Relaxed point defects in Zn4O3S (I-42m)

Each is one defect in a periodic cell, named by the atoms that it adds and removes. Nearby atoms may have rearranged, and its site needn't be the most stable one. Unless it was free, the lattice is the bulk crystal's, which may come from another functional.

O in place of one Zn atom (O25S8Zn31, charge +1, atomic moments summing to 0.8 μB), loosely relaxed in r2SCAN:
64
Lattice="-9.5651 0 0 0 -9.5651 0 -4.7825 -4.7825 9.3785" pbc="T T T"
S -2.379 -2.39 0.025
S -7.293 -7.309 0.118
O -8.265 -8.145 0.973
Zn -3.75 -3.724 1.234
Zn -0.99 -0.988 1.248
Zn -3.689 -8.485 1.282
Zn -1.16 -5.739 1.25
Zn -8.484 -3.683 1.259
Zn -5.8 -1.107 1.258
Zn -5.818 -5.837 1.366
O -2.35 -9.533 2.333
O -7.154 -4.763 2.334
O -2.454 -4.742 2.347
O -9.549 -2.368 2.318
O -4.755 -2.421 2.335
O -4.772 -7.175 2.353
O -6.931 -9.69 2.478
O -9.753 -6.794 2.612
Zn -8.22 -10.856 3.359
Zn -3.431 -10.886 3.359
Zn -10.897 -8.228 3.438
Zn -6.076 -8.246 3.445
Zn -3.45 -6.092 3.447
Zn -10.896 -3.423 3.351
Zn -6.08 -3.416 3.434
Zn -8.143 -6.036 3.471
S -9.548 -9.556 4.669
S -4.744 -9.605 4.687
O -7.158 -7.173 4.7
O -2.414 -7.186 4.73
S -9.621 -4.783 4.655
S -4.801 -4.785 4.707
O -7.206 -2.398 4.702
O -2.376 -2.386 4.66
Zn -10.879 -10.884 5.931
Zn -3.453 -3.446 5.933
Zn -6.113 -10.884 5.952
Zn -3.455 -8.287 5.991
Zn -8.241 -8.249 5.974
Zn -10.887 -6.129 5.981
Zn -6.104 -6.109 6.002
Zn -8.279 -3.449 5.961
O -4.765 -11.95 7.02
O -7.183 -9.58 7.032
O -9.561 -7.181 7.036
O -4.785 -7.222 7.007
O -11.95 -4.768 7.012
O -7.235 -4.777 6.994
O -9.622 -11.977 7.061
O -11.956 -9.638 7.074
Zn -5.886 -13.265 8.034
Zn -13.262 -5.891 8.041
Zn -10.619 -13.361 8.073
Zn -8.492 -10.654 8.091
Zn -13.331 -10.629 8.077
Zn -10.632 -8.507 8.086
Zn -5.868 -8.491 8.09
Zn -8.475 -5.873 8.102
O -4.896 -4.899 9.146
O -9.542 -14.329 9.373
S -7.148 -11.95 9.377
O -14.331 -9.563 9.375
O -9.621 -9.64 9.363
S -11.932 -7.166 9.352

S in place of one Zn atom (O24S9Zn31, charge +4), loosely relaxed in r2SCAN:
64
Lattice="-9.5651 0 0 0 -9.5651 0 -4.7825 -4.7825 9.3785" pbc="T T T"
S -2.324 -7.26 0.031
S -7.239 -7.248 0.039
S -7.243 -2.338 0.026
S -2.311 -2.316 0.004
O -9.23 -9.252 0.586
Zn -1.303 -5.589 1.033
Zn -5.607 -1.276 1.062
Zn -3.713 -3.697 1.186
Zn -3.733 -8.498 1.292
Zn -5.792 -5.794 1.305
Zn -8.495 -3.738 1.293
S -8.335 -8.359 1.35
Zn -1.072 -1.075 1.426
O -7.34 -9.11 2.149
O -9.08 -7.382 2.171
O -2.459 -9.616 2.349
O -4.767 -7.142 2.306
O -7.135 -4.766 2.309
O -2.458 -4.777 2.309
O -9.618 -2.469 2.349
O -4.784 -2.451 2.317
Zn -3.51 -10.978 3.407
Zn -3.456 -6.097 3.417
Zn -10.977 -3.518 3.41
Zn -6.09 -3.462 3.427
Zn -5.97 -8.057 3.524
Zn -8.056 -5.983 3.513
Zn -8.515 -11.208 3.656
Zn -11.199 -8.521 3.663
S -4.83 -9.609 4.616
S -9.604 -4.84 4.61
O -11.927 -11.931 4.672
S -9.519 -9.529 4.681
O -7.16 -7.164 4.748
O -2.458 -7.194 4.732
S -4.772 -4.781 4.694
O -7.192 -2.461 4.734
Zn -6.162 -10.84 5.934
Zn -10.841 -6.161 5.933
Zn -3.433 -3.434 5.914
Zn -10.873 -10.875 5.97
Zn -3.52 -8.344 5.973
Zn -8.225 -8.228 6.041
Zn -6.084 -6.081 5.988
Zn -8.347 -3.52 5.97
O -4.754 -11.917 6.968
O -4.784 -7.192 7.008
O -11.92 -4.757 6.97
O -7.199 -4.787 7.005
O -9.602 -11.969 7.061
O -11.97 -9.605 7.06
O -7.184 -9.583 7.069
O -9.575 -7.178 7.066
Zn -5.995 -13.096 7.8
Zn -13.09 -5.999 7.814
Zn -10.606 -13.345 8.044
Zn -13.342 -10.609 8.049
Zn -8.481 -10.692 8.12
Zn -10.675 -8.491 8.108
Zn -5.874 -8.47 8.068
Zn -8.469 -5.873 8.076
O -9.539 -14.325 9.347
O -9.581 -9.588 9.338
O -14.325 -9.537 9.343

S in place of one Zn atom (O24S9Zn31, charge +2), loosely relaxed in r2SCAN:
64
Lattice="-9.5651 0 0 0 -9.5651 0 -4.7825 -4.7825 9.3785" pbc="T T T"
S -2.334 -7.181 0.022
S -7.179 -2.342 0.004
S -7.274 -7.292 0.097
Zn -1.365 -5.471 1.014
Zn -5.693 -1.166 1.146
Zn -1.039 -1.036 1.091
Zn -3.835 -3.723 1.237
Zn -3.702 -8.466 1.28
Zn -5.849 -5.871 1.291
Zn -8.467 -3.705 1.263
S -8.297 -8.496 1.595
O -2.391 -9.626 2.266
O -7.089 -9.122 2.329
O -4.724 -7.121 2.341
O -7.116 -4.734 2.318
O -2.489 -4.72 2.348
O -9.632 -2.402 2.259
O -4.805 -2.392 2.345
O -8.917 -7.395 2.429
Zn -3.443 -10.942 3.363
Zn -10.948 -3.439 3.37
Zn -6.08 -3.441 3.447
Zn -3.434 -6.072 3.454
Zn -8.531 -11.181 3.597
Zn -11.126 -8.529 3.584
Zn -5.889 -8.021 3.626
Zn -7.998 -5.946 3.571
S -4.755 -9.628 4.648
S -9.61 -4.805 4.581
O -11.934 -11.933 4.677
S -9.518 -9.553 4.716
O -2.402 -7.217 4.686
S -4.781 -4.773 4.713
O -7.218 -2.433 4.705
O -7.101 -7.119 4.83
Zn -6.136 -10.883 5.942
Zn -10.874 -6.121 5.937
Zn -3.444 -3.441 5.947
Zn -10.889 -10.887 5.985
Zn -3.463 -8.319 5.99
Zn -8.211 -8.21 6.035
Zn -8.345 -3.506 5.976
Zn -6.05 -6.031 6.106
O -4.777 -11.923 6.975
O -7.185 -9.6 7.031
O -9.59 -7.171 7.027
O -4.745 -7.233 6.987
O -11.922 -4.776 6.972
O -7.267 -4.761 7.006
O -9.62 -11.977 7.066
O -11.963 -9.622 7.084
Zn -5.876 -13.242 7.982
Zn -5.858 -8.464 8.018
Zn -13.247 -5.862 8.002
Zn -10.656 -13.334 8.083
Zn -13.336 -10.664 8.085
Zn -8.5 -10.68 8.094
Zn -10.652 -8.491 8.092
Zn -8.491 -5.862 8.082
O -4.943 -4.923 9.034
O -9.626 -9.63 9.344
O -14.319 -9.518 9.34
O -9.538 -14.309 9.371
S -7.233 -7.249 9.356

S in place of one Zn atom (O24S9Zn31, charge +3, atomic moments summing to 0.9 μB), loosely relaxed in r2SCAN:
64
Lattice="-9.5651 0 0 0 -9.5651 0 -4.7825 -4.7825 9.3785" pbc="T T T"
S -7.192 -7.218 0.038
S -2.33 -7.195 0.045
S -7.188 -2.35 0.017
Zn -1.356 -5.477 1.018
Zn -5.704 -1.156 1.147
Zn -3.813 -3.686 1.236
Zn -1.1 -1.1 1.208
Zn -3.714 -8.482 1.279
Zn -5.8 -5.817 1.317
Zn -8.475 -3.719 1.273
S -8.24 -8.406 1.42
O -7.111 -9.106 2.19
O -2.429 -9.642 2.297
O -8.927 -7.392 2.293
O -4.732 -7.131 2.337
O -7.124 -4.745 2.326
O -2.487 -4.719 2.341
O -9.642 -2.438 2.291
O -4.814 -2.386 2.343
Zn -3.478 -10.958 3.404
Zn -3.442 -6.073 3.444
Zn -10.967 -3.471 3.408
Zn -6.086 -3.443 3.446
Zn -8.031 -5.971 3.546
Zn -8.549 -11.228 3.637
Zn -11.181 -8.537 3.617
Zn -5.919 -8.055 3.58
S -9.604 -4.816 4.615
O -11.933 -11.93 4.695
S -4.786 -9.617 4.67
S -9.513 -9.534 4.673
O -2.422 -7.201 4.702
S -4.773 -4.766 4.706
O -7.203 -2.44 4.724
O -7.119 -7.144 4.789
Zn -10.87 -10.871 5.979
Zn -6.137 -10.891 5.971
Zn -3.477 -8.302 5.997
Zn -8.216 -8.223 6.027
Zn -10.882 -6.127 5.954
Zn -6.063 -6.049 6.038
Zn -8.311 -3.515 5.992
Zn -3.443 -3.44 5.955
O -4.777 -11.946 7.011
O -7.184 -9.591 7.043
O -9.582 -7.175 7.028
O -4.755 -7.192 7.004
O -11.936 -4.775 7
O -7.212 -4.772 7.034
O -9.589 -11.962 7.052
O -11.963 -9.607 7.071
Zn -10.61 -13.337 8.043
Zn -5.88 -13.243 8.016
Zn -5.854 -8.469 8.015
Zn -13.234 -5.881 8.009
Zn -8.486 -10.673 8.112
Zn -13.34 -10.637 8.068
Zn -10.648 -8.488 8.093
Zn -8.496 -5.87 8.075
O -4.936 -4.942 9.156
O -9.598 -9.599 9.346
O -14.322 -9.517 9.335
S -7.201 -7.221 9.337
O -9.536 -14.317 9.356

Zn in place of one O atom (O23S8Zn33, charge +2), relaxed in r2SCAN:
64
Lattice="-9.5651 0 0 0 -9.5651 0 -4.7825 -4.7825 9.3785" pbc="T T T"
S -7.262 -7.203 0.021
O -4.806 -4.845 0
S -2.234 -7.139 0.139
Zn -1.565 -5.036 0.854
Zn -8.146 -9.011 1.02
Zn -3.717 -8.489 1.295
Zn -5.865 -5.905 1.292
Zn -8.456 -3.701 1.252
Zn -3.915 -3.651 1.286
Zn -5.749 -1.11 1.265
Zn -1.114 -1.14 1.274
Zn -9.774 -7.132 1.712
O -2.439 -9.639 2.33
O -4.786 -7.196 2.349
O -7.163 -4.784 2.319
O -9.575 -2.428 2.323
O -7.068 -9.683 2.408
O -2.544 -4.647 2.406
O -4.828 -2.386 2.41
Zn -8.252 -10.969 3.422
Zn -6.089 -8.262 3.448
Zn -8.183 -6.057 3.436
Zn -3.481 -6.113 3.424
Zn -6.134 -3.486 3.449
Zn -3.494 -10.939 3.472
Zn -10.893 -3.431 3.46
Zn -11.083 -8.461 3.575
O -11.943 -11.948 4.739
S -9.543 -9.604 4.683
S -4.785 -9.582 4.726
O -7.189 -7.181 4.681
O -2.409 -7.183 4.697
S -9.59 -4.819 4.668
S -4.781 -4.779 4.7
O -7.208 -2.442 4.715
Zn -6.128 -10.928 5.947
Zn -6.139 -6.066 5.933
Zn -10.851 -10.911 6.013
Zn -3.45 -8.276 5.983
Zn -8.264 -8.246 5.966
Zn -10.886 -6.119 5.984
Zn -8.277 -3.51 5.977
Zn -3.454 -3.469 5.982
O -4.785 -7.147 6.949
O -4.804 -11.977 7.029
O -11.946 -9.588 7.045
O -7.201 -9.609 7.023
O -9.569 -7.191 7.036
O -11.949 -4.788 7.042
O -9.542 -11.991 7.086
O -7.19 -4.792 7.066
Zn -5.862 -8.44 7.896
Zn -13.308 -10.647 8.03
Zn -13.274 -5.913 8.009
Zn -10.64 -13.295 8.106
Zn -5.843 -13.302 8.06
Zn -8.49 -10.674 8.108
Zn -10.634 -8.519 8.094
Zn -8.508 -5.878 8.094
O -4.76 -9.469 9.265
O -4.816 -4.873 9.341
O -9.528 -14.329 9.376
S -7.2 -7.275 9.365
S -11.93 -7.144 9.363

Zn in place of one O atom (O23S8Zn33, charge +4), loosely relaxed in r2SCAN:
64
Lattice="-9.5651 0 0 0 -9.5651 0 -4.7825 -4.7825 9.3785" pbc="T T T"
O -4.766 -9.516 0.016
O -4.788 -4.853 0.042
S -2.388 -2.515 0.019
S -7.147 -2.392 0.031
S -7.305 -7.164 0.11
Zn -9.562 -6.895 0.112
S -2.248 -7.137 0.248
Zn -1.65 -4.928 0.92
Zn -8.103 -9.101 1.051
Zn -8.458 -3.734 1.309
Zn -3.945 -3.614 1.317
Zn -5.746 -1.109 1.278
Zn -1.1 -1.143 1.318
Zn -3.751 -8.53 1.37
Zn -5.827 -5.877 1.36
O -7.031 -9.683 2.449
O -2.476 -9.688 2.351
O -4.791 -7.2 2.396
O -7.095 -4.732 2.365
O -9.567 -2.444 2.351
O -4.827 -2.351 2.447
O -2.599 -4.588 2.483
Zn -8.248 -10.976 3.438
Zn -3.496 -10.982 3.535
Zn -6.045 -8.306 3.51
Zn -3.52 -6.055 3.458
Zn -10.895 -3.416 3.497
Zn -6.097 -3.397 3.517
Zn -11.305 -8.561 3.701
Zn -7.83 -5.823 3.74
S -9.491 -9.459 4.549
S -9.606 -4.872 4.623
O -2.438 -7.124 4.707
O -7.234 -11.984 4.779
O -11.91 -11.936 4.815
S -4.746 -9.616 4.835
O -7.087 -7.217 4.777
S -4.813 -4.74 4.795
Zn -10.699 -10.842 5.908
Zn -6.152 -10.934 6.018
Zn -8.256 -8.25 6.005
Zn -3.462 -8.173 6
Zn -10.861 -6.132 6.005
Zn -8.349 -3.513 5.975
Zn -3.42 -3.478 6.034
Zn -6.078 -6.099 6.054
O -11.769 -9.457 6.935
O -9.551 -11.95 7.112
O -7.206 -9.611 7.069
O -9.542 -7.177 7.057
O -4.762 -7.162 7.062
O -11.927 -4.792 7.079
O -7.273 -4.828 7.054
O -4.787 -11.953 7.214
Zn -13.076 -10.513 7.722
Zn -5.846 -8.489 7.94
Zn -5.969 -13.435 8.034
Zn -10.633 -13.287 8.097
Zn -8.478 -10.667 8.148
Zn -10.553 -8.473 8.149
Zn -13.236 -5.901 8.073
Zn -8.535 -5.895 8.156
O -14.306 -9.628 9.321
O -4.821 -4.826 9.373

Zn in place of one O atom (O23S8Zn33, charge +3, atomic moments summing to 0.6 μB), loosely relaxed in r2SCAN:
64
Lattice="-9.5651 0 0 0 -9.5651 0 -4.7825 -4.7825 9.3785" pbc="T T T"
S -7.277 -7.207 0.023
O -9.522 -4.849 0.028
S -2.151 -7.122 0.238
Zn -1.78 -4.882 0.785
Zn -8.233 -9.002 1.076
Zn -9.406 -6.627 1.125
Zn -3.71 -8.496 1.292
Zn -5.844 -5.912 1.292
Zn -8.445 -3.676 1.3
Zn -4.013 -3.623 1.306
Zn -1.12 -1.169 1.27
Zn -5.782 -1.073 1.263
O -2.47 -9.693 2.31
O -4.793 -7.214 2.339
O -7.124 -4.778 2.32
O -9.583 -2.433 2.341
O -7.091 -9.659 2.408
O -2.627 -4.602 2.441
O -4.875 -2.351 2.425
Zn -8.26 -10.965 3.428
Zn -3.519 -6.097 3.421
Zn -3.508 -10.978 3.493
Zn -6.074 -8.278 3.459
Zn -8.045 -5.99 3.533
Zn -6.132 -3.465 3.485
Zn -10.916 -3.444 3.454
Zn -11.245 -8.545 3.617
S -9.55 -9.534 4.619
S -9.602 -4.852 4.641
S -4.775 -9.594 4.749
O -7.148 -7.204 4.725
O -2.439 -7.172 4.682
S -4.814 -4.79 4.732
O -7.242 -2.445 4.73
O -11.933 -11.955 4.759
Zn -6.132 -10.954 5.942
Zn -10.809 -10.891 5.973
Zn -8.251 -8.268 5.983
Zn -3.459 -8.248 5.99
Zn -10.88 -6.159 5.975
Zn -6.126 -6.08 6.003
Zn -8.295 -3.537 5.981
Zn -3.449 -3.498 5.973
O -4.804 -11.993 7.036
O -11.917 -9.57 7.015
O -7.192 -9.644 7.041
O -9.557 -7.208 7.039
O -4.779 -7.175 7.007
O -11.938 -4.809 7.032
O -9.547 -11.99 7.094
O -7.211 -4.799 7.099
Zn -13.258 -10.643 7.907
Zn -5.836 -8.503 7.888
Zn -13.259 -5.904 8.035
Zn -10.625 -13.341 8.073
Zn -5.862 -13.307 8.075
Zn -8.464 -10.721 8.127
Zn -10.616 -8.531 8.094
Zn -8.509 -5.914 8.11
O -4.832 -4.892 9.342
O -9.52 -14.331 9.369
O -9.573 -9.651 9.372
S -7.186 -7.346 9.368
S -11.924 -7.171 9.364

Zn in place of one S atom (O24S7Zn33, charge +2), loosely relaxed in r2SCAN:
64
Lattice="-9.5651 0 0 0 -9.5651 0 -4.7825 -4.7825 9.3785" pbc="T T T"
S -2.362 -7.226 0.012
O -4.792 -4.792 0.015
O -0.012 -4.746 0.008
S -7.232 -2.364 0.004
O -4.752 -0.029 0.013
Zn -1.076 -1.082 1.096
Zn -8.498 -8.5 1.231
Zn -1.062 -5.859 1.247
Zn -3.701 -8.512 1.301
Zn -5.856 -5.85 1.3
Zn -8.518 -3.683 1.31
Zn -3.732 -3.731 1.297
Zn -5.879 -1.067 1.25
O -7.185 -9.531 2.345
O -9.527 -7.177 2.335
O -4.773 -7.189 2.345
O -7.19 -4.761 2.344
O -2.409 -4.829 2.323
O -4.844 -2.416 2.317
O -2.285 -9.645 2.436
O -9.642 -2.287 2.436
Zn -3.618 -10.931 3.387
Zn -6.094 -8.232 3.396
Zn -10.807 -8.101 3.429
Zn -8.223 -6.096 3.39
Zn -3.476 -6.128 3.414
Zn -10.916 -3.612 3.399
Zn -6.134 -3.475 3.428
Zn -8.124 -10.786 3.462
Zn -10.482 -10.466 3.862
O -11.86 -11.859 4.637
O -7.191 -11.922 4.701
S -4.789 -9.549 4.695
O -11.924 -7.187 4.693
O -7.225 -7.228 4.679
S -9.54 -4.797 4.699
S -4.759 -4.76 4.694
Zn -6.113 -6.112 5.939
Zn -6.091 -10.882 5.981
Zn -8.237 -8.237 5.991
Zn -3.451 -8.234 5.968
Zn -10.883 -6.094 5.979
Zn -8.234 -3.455 5.977
Zn -3.428 -3.427 5.975
Zn -10.869 -10.878 6.223
O -4.752 -11.927 7.016
O -7.239 -9.583 6.987
O -9.587 -7.244 6.987
O -4.792 -7.176 7.003
O -11.928 -4.754 7.013
O -7.181 -4.8 7.011
O -9.529 -11.952 7.062
O -11.946 -9.531 7.051
Zn -5.842 -13.275 8.031
Zn -13.276 -5.84 8.03
Zn -10.614 -13.306 8.137
Zn -13.294 -10.616 8.134
Zn -5.856 -8.496 8.063
Zn -8.496 -5.873 8.07
Zn -8.468 -10.641 8.171
Zn -10.645 -8.471 8.173
S -7.212 -7.222 9.348
O -4.769 -4.769 9.313
S -11.939 -11.945 9.366

Zn in place of one S atom (O24S7Zn33, charge +4), loosely relaxed in r2SCAN:
64
Lattice="-9.5651 0 0 0 -9.5651 0 -4.7825 -4.7825 9.3785" pbc="T T T"
S -2.361 -7.24 0.034
O -4.781 -4.783 0.014
O -0.023 -4.75 0.014
S -7.237 -2.36 0.028
S -2.421 -2.424 0.005
O -4.751 -0.023 0.01
Zn -1.034 -1.036 0.999
Zn -8.456 -8.454 1.182
Zn -3.809 -8.426 1.247
Zn -1.069 -5.852 1.237
Zn -8.429 -3.798 1.247
Zn -5.857 -1.064 1.234
Zn -5.847 -5.844 1.283
Zn -3.738 -3.734 1.297
O -7.186 -9.5 2.33
O -9.503 -7.183 2.327
O -2.436 -4.857 2.323
O -4.868 -2.434 2.319
O -4.81 -7.177 2.366
O -7.177 -4.799 2.363
O -2.189 -9.608 2.49
O -9.613 -2.191 2.492
Zn -7.958 -10.97 3.233
Zn -10.974 -7.952 3.231
Zn -6.114 -8.231 3.43
Zn -8.222 -6.118 3.418
Zn -3.531 -6.125 3.441
Zn -6.128 -3.528 3.445
Zn -3.739 -10.976 3.451
Zn -10.962 -3.743 3.455
Zn -10.703 -10.7 3.675
O -11.85 -11.855 4.703
O -7.192 -11.91 4.687
S -4.787 -9.526 4.708
O -11.914 -7.189 4.686
O -7.222 -7.224 4.71
S -9.515 -4.794 4.71
S -4.743 -4.74 4.718
Zn -6.095 -6.095 5.944
Zn -6.103 -10.862 5.978
Zn -3.454 -8.213 5.975
Zn -10.865 -6.101 5.976
Zn -8.211 -3.455 5.975
Zn -8.127 -8.126 6.141
Zn -3.48 -3.47 6.069
Zn -11.011 -11.013 6.395
O -9.494 -11.926 7.035
O -4.768 -11.9 7.022
O -7.22 -9.577 7.019
O -11.928 -9.5 7.035
O -9.577 -7.216 7.017
O -4.787 -7.167 7.008
O -11.905 -4.765 7.015
O -7.17 -4.791 7.009
Zn -5.85 -13.261 8.023
Zn -13.258 -5.848 8.024
Zn -10.589 -13.321 8.113
Zn -13.317 -10.593 8.125
Zn -5.841 -8.473 8.079
Zn -8.47 -5.847 8.081
Zn -8.45 -10.631 8.188
Zn -10.628 -8.454 8.185
O -14.289 -14.289 9.276
S -11.907 -11.914 9.305

Zn in place of one S atom (O24S7Zn33, charge +3, atomic moments summing to 0.6 μB), relaxed in r2SCAN:
64
Lattice="-9.5651 0 0 0 -9.5651 0 -4.7825 -4.7825 9.3785" pbc="T T T"
S -2.363 -7.239 0.024
O -4.791 -4.791 0.017
O -0.017 -4.752 0.014
S -7.24 -2.367 0.017
O -4.759 -0.023 0.013
Zn -1.062 -1.064 1.053
Zn -8.48 -8.479 1.194
Zn -1.069 -5.859 1.243
Zn -5.869 -1.071 1.242
Zn -3.759 -8.478 1.28
Zn -5.853 -5.849 1.301
Zn -8.482 -3.746 1.289
Zn -3.737 -3.734 1.296
O -7.196 -9.522 2.336
O -9.523 -7.192 2.332
O -2.421 -4.841 2.322
O -4.852 -2.423 2.32
O -4.791 -7.189 2.361
O -7.187 -4.781 2.361
O -2.232 -9.644 2.469
O -9.641 -2.236 2.468
Zn -8.038 -10.909 3.333
Zn -10.917 -8.032 3.32
Zn -3.644 -10.944 3.393
Zn -6.111 -8.24 3.417
Zn -8.232 -6.113 3.409
Zn -3.505 -6.121 3.428
Zn -10.932 -3.648 3.4
Zn -6.122 -3.504 3.438
Zn -10.526 -10.525 3.811
O -11.841 -11.845 4.642
O -7.191 -11.925 4.699
S -4.784 -9.547 4.694
O -11.926 -7.188 4.692
O -7.222 -7.224 4.698
S -9.538 -4.792 4.697
S -4.745 -4.746 4.71
Zn -6.1 -6.098 5.942
Zn -6.094 -10.875 5.978
Zn -3.457 -8.228 5.972
Zn -10.878 -6.094 5.975
Zn -8.229 -3.46 5.978
Zn -3.435 -3.428 6.003
Zn -8.166 -8.165 6.09
Zn -10.938 -10.942 6.288
O -4.754 -11.915 7.016
O -7.227 -9.585 7.007
O -11.939 -9.52 7.045
O -9.587 -7.227 7.005
O -4.788 -7.172 7.006
O -11.919 -4.752 7.011
O -7.177 -4.795 7.01
O -9.517 -11.939 7.051
Zn -5.842 -13.268 8.024
Zn -13.266 -5.84 8.024
Zn -10.616 -13.303 8.131
Zn -13.301 -10.612 8.134
Zn -5.843 -8.487 8.072
Zn -8.49 -5.851 8.076
Zn -8.461 -10.64 8.184
Zn -10.64 -8.465 8.181
S -11.926 -11.927 9.349
O -4.753 -4.753 9.294
S -7.214 -7.218 9.355
